Relaxed structures: P42/mnm TaO2(100) on P3121 AlAsO4(01-12)

5 cells of TaO2(100) on 1 of AlAsO4(01-12), with [010] along [2-1-10]; the film is strained by +0.2% and −1.0% in the plane and +0.5% along its normal. The learned potential PET-MAD placed the film on the substrate, for up to three pairs of terminations. DFT then relaxed up to 6 Å on each side of the interface, with the rest of the substrate held and the rest of the film rigid, and the same atoms of each slab alone.

The interface (18 Al, 18 As, 122 O and 25 Ta atoms), relaxed in r2SCAN+rVV10:
183
Lattice="4.9585 0 0 0 14.1191 0 0 0 46.08" pbc="T T F"
O 3.459 9.316 6.526
O 2.095 3.025 6.992
O 4.76 0.698 7.431
O 4.281 5.431 7.42
O 1.508 7.55 7.443
As 3.171 4.163 7.826
As 2.613 8.801 7.799
Al 0.727 2.214 7.909
O 2.534 13.107 7.975
Al 0.78 6.212 8.283
O 0.008 12.183 8.288
As 4.095 13.603 8.383
O 4.285 3.105 8.528
O 1.782 10.094 8.617
O 1.953 4.907 8.69
Al 1.63 11.778 8.709
O 3.569 8.296 9.149
O 1.459 1.613 9.379
O 0.967 6.855 9.933
O 3.972 13.967 10.038
O 1.796 12.07 10.678
O 4.242 5.036 10.847
Al 3.614 8.933 10.761
As 1.125 1.987 10.976
O 4.547 10.475 11.085
As 0.222 6.349 11.323
Al 2.819 13.523 11.275
O 4.486 2.2 11.415
O 1.927 3.401 11.354
O 2.071 9.417 11.475
Al 3.6 3.691 11.712
As 1.114 10.758 11.703
O 1.722 0.654 11.794
O 4.238 7.649 11.779
O 1.236 5.972 12.616
O 3.72 13.052 12.69
O 1.241 11.162 13.335
O 3.716 4.123 13.409
O 1.759 2.447 14.246
O 4.201 9.442 14.23
Al 1.12 6.404 14.313
As 3.593 13.457 14.322
O 4.437 0.767 14.617
O 2.001 7.886 14.639
As 2.731 3.742 14.717
Al 0.239 10.801 14.717
O 4.437 6.716 14.816
O 2.001 13.716 14.794
Al 1.12 1.079 15.121
As 3.593 8.146 15.111
O 1.759 5.036 15.187
O 4.201 12.161 15.203
O 3.716 3.36 16.025
O 1.241 10.44 16.098
O 3.72 8.55 16.743
O 1.236 1.511 16.817
O 1.722 6.83 17.639
Al 3.6 3.792 17.721
As 1.114 10.845 17.73
O 4.238 13.954 17.654
O 4.48 5.274 18.048
O 1.958 12.274 18.026
As 0.252 1.13 18.125
Al 2.718 8.189 18.125
O 1.958 4.104 18.225
O 4.48 11.104 18.203
As 1.114 5.533 18.52
Al 3.6 12.586 18.529
O 4.238 2.424 18.596
O 1.722 9.549 18.611
O 1.236 0.748 19.433
O 3.72 7.828 19.507
O 1.241 5.938 20.152
O 3.716 13.018 20.225
Al 1.129 1.173 21.145
As 3.62 8.223 21.136
O 1.8 11.321 21.116
O 4.229 4.185 21.259
O 2.023 2.646 21.511
O 4.468 9.634 21.475
As 2.758 12.639 21.542
O 4.441 1.466 21.638
Al 0.28 5.569 21.559
O 2.044 8.483 21.637
O 4.248 6.948 22.021
Al 1.15 9.958 21.971
O 1.772 13.912 21.979
As 3.597 2.85 22.054
O 1.465 5.341 22.834
O 3.766 12.284 22.825
O 3.666 3.121 23.709
O 1.261 10.297 23.705
O 1.503 1.446 24.52
As 1.303 5.665 24.462
Al 3.504 12.73 24.514
O 4.638 5.835 24.827
O 2.123 7.078 24.913
O 1.825 12.84 24.943
Al 2.486 2.779 24.977
O 4.627 8.614 25.051
As 0.335 10.136 25.069
O 4.407 14.069 25.083
O 4.011 11.176 25.297
O 1.879 4.407 25.38
Al 3.773 7.182 25.465
As 1.075 0.167 25.666
O 1.401 10.289 26.421
O 2.842 2.497 26.672
O 3.734 6.936 27.244
O 4.001 9.584 27.587
O 3.752 12.411 27.55
Ta 2.684 10.89 27.696
O 4.621 4.106 27.791
O 4.365 0.808 27.976
Ta 3.624 2.506 28.301
Ta 3.55 5.451 28.62
Ta 3.587 8.142 28.859
Ta 3.204 13.701 28.955
O 1.955 12.095 29.139
O 2.296 1.306 29.322
O 2.181 9.54 29.271
O 2.425 3.957 29.379
O 2.168 6.802 29.395
O 4.942 2.484 30.025
O 4.803 5.374 30.08
O 4.95 8.164 30.147
O 4.775 10.933 30.211
O 4.581 13.691 30.217
Ta 1.082 0.972 30.939
Ta 1.093 3.924 30.942
Ta 1.039 9.743 30.97
Ta 1.084 12.459 30.96
Ta 1.113 6.603 31.08
O 2.18 2.441 31.95
O 2.244 8.159 31.925
O 2.301 5.259 31.995
O 2.224 10.988 31.978
O 2.198 13.817 32.135
O 4.693 1.083 32.467
O 4.745 3.903 32.474
O 4.731 6.751 32.495
O 4.757 9.522 32.514
O 4.736 12.377 32.54
Ta 3.587 2.496 33.468
Ta 3.587 5.319 33.468
Ta 3.587 8.143 33.468
Ta 3.587 10.967 33.468
Ta 3.587 13.791 33.468
O 2.489 1.083 34.533
O 2.489 3.907 34.533
O 2.489 6.731 34.533
O 2.489 9.555 34.533
O 2.489 12.379 34.533
O 4.927 2.489 34.961
O 4.927 5.312 34.961
O 4.927 8.136 34.961
O 4.927 10.96 34.961
O 4.927 13.784 34.961
Ta 1.127 1.078 35.943
Ta 1.127 3.902 35.943
Ta 1.127 6.726 35.943
Ta 1.127 9.55 35.943
Ta 1.127 12.373 35.943
O 2.285 2.491 36.998
O 2.285 5.315 36.998
O 2.285 8.138 36.998
O 2.285 10.962 36.998
O 2.285 13.786 36.998
O 4.905 1.084 37.612
O 4.905 3.908 37.612
O 4.905 6.732 37.612
O 4.905 9.556 37.612
O 4.905 12.38 37.612
Ta 3.631 2.498 38.34
Ta 3.631 5.321 38.34
Ta 3.631 8.145 38.34
Ta 3.631 10.969 38.34
Ta 3.631 13.793 38.34
O 3.235 1.085 39.609
O 3.235 3.908 39.609
O 3.235 6.732 39.609
O 3.235 9.556 39.609
O 3.235 12.38 39.609

The strained slab of P42/mnm TaO2(100) alone (50 O and 25 Ta atoms), relaxed in r2SCAN+rVV10:
75
Lattice="4.9585 0 0 0 14.1191 0 0 0 25.6" pbc="T T F"
O 3.255 3.999 6.488
O 3.422 9.432 6.557
O 4.152 1.091 6.91
O 4.167 12.368 6.944
O 4.649 6.724 7.067
Ta 3.501 2.681 7.862
Ta 3.568 5.33 7.852
Ta 3.48 10.788 7.909
Ta 3.64 8.148 7.997
Ta 3.667 13.798 8.055
O 2.407 1.108 8.795
O 2.383 12.391 8.782
O 2.34 3.937 8.884
O 2.419 6.737 8.874
O 2.313 9.495 8.892
O 4.892 2.494 9.267
O 4.888 10.98 9.271
O 4.864 5.344 9.386
O 0.011 8.141 9.436
O 0.039 13.826 9.365
Ta 1.086 1.218 10.395
Ta 1.023 3.904 10.388
Ta 1.069 6.648 10.4
Ta 1.043 9.669 10.427
Ta 1.072 12.302 10.392
O 2.209 2.514 11.405
O 2.184 5.324 11.413
O 2.134 8.136 11.382
O 2.237 10.998 11.409
O 2.168 13.834 11.351
O 4.666 1.093 11.815
O 4.644 9.55 11.843
O 4.671 12.417 11.82
O 4.646 3.92 11.858
O 4.675 6.755 11.857
Ta 3.548 2.511 12.874
Ta 3.548 5.335 12.874
Ta 3.548 8.159 12.874
Ta 3.548 10.983 12.874
Ta 3.548 13.807 12.874
O 2.45 1.099 13.939
O 2.45 3.923 13.939
O 2.45 6.747 13.939
O 2.45 9.571 13.939
O 2.45 12.395 13.939
O 4.888 2.504 14.367
O 4.888 5.328 14.367
O 4.888 8.152 14.367
O 4.888 10.976 14.367
O 4.888 13.8 14.367
Ta 1.088 1.094 15.35
Ta 1.088 3.918 15.35
Ta 1.088 6.742 15.35
Ta 1.088 9.566 15.35
Ta 1.088 12.389 15.35
O 2.245 2.506 16.404
O 2.245 5.33 16.404
O 2.245 8.154 16.404
O 2.245 10.978 16.404
O 2.245 13.802 16.404
O 4.866 1.1 17.018
O 4.866 3.924 17.018
O 4.866 6.748 17.018
O 4.866 9.572 17.018
O 4.866 12.396 17.018
Ta 3.591 2.513 17.747
Ta 3.591 5.337 17.747
Ta 3.591 8.161 17.747
Ta 3.591 10.985 17.747
Ta 3.591 13.809 17.747
O 3.195 1.1 19.015
O 3.195 3.924 19.015
O 3.195 6.748 19.015
O 3.195 9.572 19.015
O 3.195 12.396 19.015
